Relaxed structures: ScFe4As2

Films of ScFe4As2 with (100) faces were cut to different thicknesses. Each has the bulk's composition, and bare surfaces. Indices refer to the conventional cell of the ordered crystal (P42/mnm). The in-plane lattice was held at the bulk's, and all atoms relaxed.

ScFe4As2 (P42/mnm), spin-polarized, relaxed in r2SCAN (VASP) (doubtful):
{"group": "P4_2/mnm", "cell": {"a": 7.405, "c": 3.687}, "sites": [["As", "4f", 0.2059, 0.7941, 0.5], ["Fe", "8i", 0.0879, 0.3491, 0.5], ["Sc", "2a", 0, 0, 0]]}

The (100) surface of ScFe4As2 (P42/mnm), 3.5 Å film, spin-polarized, relaxed in PBEsol (our DFT code):
7
Lattice="6.9496 0 0 0 3.7075 0 0 0 16.0162" pbc="T T F"
As 5.498 1.854 6.651
Fe 4.249 0 7.239
Fe 2.694 1.854 7.218
Sc 0 0 8.008
Fe 2.701 0 8.777
Fe 4.255 1.854 8.798
As 1.452 1.854 9.365

The (100) surface of ScFe4As2 (P42/mnm), 3.5 Å film, spin-polarized, relaxed in r2SCAN (VASP) (doubtful):
7
Lattice="7.4052 0 0 0 3.6873 0 0 0 16.0162" pbc="T T F"
As 5.952 1.844 6.686
Fe 4.46 0 7.069
Fe 2.854 1.844 7.186
Sc 0 0 8.008
Fe 4.551 1.844 8.83
Fe 2.945 0 8.947
As 1.453 1.844 9.33

The (100) surface of ScFe4As2 (P42/mnm), 6.9 Å film, spin-polarized, relaxed in PBEsol (our DFT code):
14
Lattice="6.9496 0 0 0 3.7075 0 0 0 19.4909" pbc="T T F"
As 5.371 1.854 6.458
Fe 4.176 0 7.176
Fe 2.721 1.854 7.33
Sc 6.756 0 8.063
Fe 4.549 1.854 8.693
Fe 2.826 0 9.009
As 1.4 1.854 9.316
As 4.875 0 10.175
Fe 6.301 1.854 10.481
Fe 1.074 0 10.798
Sc 3.281 1.854 11.428
Fe 6.196 0 12.161
Fe 0.701 1.854 12.315
As 1.896 0 13.033

The (100) surface of ScFe4As2 (P42/mnm), 6.9 Å film, spin-polarized, relaxed in r2SCAN (VASP) (doubtful):
14
Lattice="7.4052 0 0 0 3.6873 0 0 0 19.4909" pbc="T T F"
As 5.988 1.844 6.377
Fe 4.444 0 6.688
Fe 2.846 1.844 7.272
Sc 7.135 0 8.112
Fe 4.84 1.844 8.577
Fe 2.973 0 8.932
As 1.395 1.844 9.3
As 5.098 0 10.191
Fe 6.676 1.844 10.559
Fe 1.137 0 10.914
Sc 3.433 1.844 11.379
Fe 6.548 0 12.219
Fe 0.741 1.844 12.803
As 2.285 0 13.114

The (100) surface of ScFe4As2 (P42/mnm), 10.4 Å film, spin-polarized, relaxed in PBEsol (our DFT code):
21
Lattice="6.9496 0 0 0 3.7075 0 0 0 22.9656" pbc="T T F"
As 5.469 1.854 6.457
Fe 4.203 0 7.131
Fe 2.707 1.854 7.349
Sc 6.877 0 8.03
Fe 4.583 1.854 8.641
Fe 2.85 0 8.993
As 1.472 1.854 9.407
As 4.952 0 10.041
Fe 6.347 1.854 10.46
Fe 1.022 0 10.829
Sc 3.475 1.854 11.483
Fe 5.928 0 12.137
Fe 0.603 1.854 12.506
As 1.998 0 12.924
As 5.478 1.854 13.559
Fe 4.099 0 13.973
Fe 2.366 1.854 14.325
Sc 0.073 0 14.936
Fe 4.242 1.854 15.616
Fe 2.746 0 15.835
As 1.481 1.854 16.508

The (100) surface of ScFe4As2 (P42/mnm), 10.4 Å film, spin-polarized, relaxed in r2SCAN (VASP) (doubtful):
21
Lattice="7.4052 0 0 0 3.6873 0 0 0 22.9656" pbc="T T F"
As 6.07 1.844 6.238
Fe 4.513 0 6.583
Fe 2.887 1.844 7.177
Sc 7.241 0 7.964
Fe 4.898 1.844 8.425
Fe 3.024 0 8.812
As 1.5 1.844 9.249
As 5.163 0 9.983
Fe 6.736 1.844 10.364
Fe 1.122 0 10.831
Sc 3.703 1.844 11.483
Fe 6.283 0 12.135
Fe 0.669 1.844 12.602
As 2.242 0 12.983
As 5.905 1.844 13.717
Fe 4.381 0 14.154
Fe 2.507 1.844 14.54
Sc 0.164 0 15.002
Fe 4.518 1.844 15.789
Fe 2.892 0 16.383
As 1.335 1.844 16.728
